Relaxed surfaces of CdMg2B30C6N24 (P-3)

Miller indices refer to the conventional cell with roughly a = 5.0 Å, c = 27.9 Å. A slab's termination, or an adsorbate's site, needn't be the most stable one. Unless it was free, the lattice is the bulk crystal's, which may come from another functional.

A (0001) slab (30 B, 6 C, 1 Cd, 2 Mg and 24 N atoms), relaxed in r2SCAN with the first 31 atoms held:
63
Lattice="4.97 0 0 -2.485 4.3041 0 0 0 38.9187" pbc="T T F"
B 1.242 0.717 14.078
B 3.727 0.717 14.078
N 0 1.435 14.078
N 2.485 1.435 14.078
B 0 2.869 14.078
B 2.485 2.869 14.078
N -1.242 3.587 14.078
N 1.242 3.587 14.078
N 1.242 0.718 17.522
N 3.727 0.717 17.522
B -0.001 1.435 17.524
B 2.485 1.435 17.523
N 0 2.869 17.526
N 2.486 2.869 17.522
B -1.242 3.587 17.524
B 1.243 3.586 17.524
B 3.308 0 20.971
B 0.831 1.439 20.971
B -1.654 2.865 20.971
C -0.834 1.446 21.076
C 1.65 2.859 21.076
C -0.816 4.304 21.076
Cd 0 0 22.903
Mg 2.485 1.435 22.903
Mg 0 2.869 22.903
C 3.301 0 24.73
C 0.835 1.445 24.73
C 3.319 2.858 24.73
B 1.662 0 24.835
B -0.831 1.439 24.835
B 1.654 2.865 24.835
B 1.242 0.717 7.19
B 3.727 0.717 7.19
N 0 1.435 7.188
N 2.485 1.435 7.188
B 0 2.869 7.19
B 2.485 2.869 7.19
N -1.242 3.587 7.188
N 1.242 3.587 7.188
N 1.242 0.717 10.634
N 3.727 0.717 10.634
B 0 1.435 10.634
B 2.485 1.435 10.634
N 0 2.869 10.634
N 2.485 2.869 10.634
B -1.243 3.587 10.634
B 1.243 3.587 10.634
B 1.242 0.718 28.275
B 3.727 0.717 28.275
N -0.001 1.435 28.277
N 2.485 1.435 28.273
B 0 2.869 28.276
B 2.486 2.869 28.275
N -1.242 3.588 28.277
N 1.243 3.586 28.277
N 1.242 0.717 31.721
N 3.727 0.717 31.721
B 0 1.435 31.719
B 2.485 1.435 31.719
N 0 2.869 31.721
N 2.485 2.869 31.721
B -1.242 3.587 31.719
B 1.242 3.587 31.719
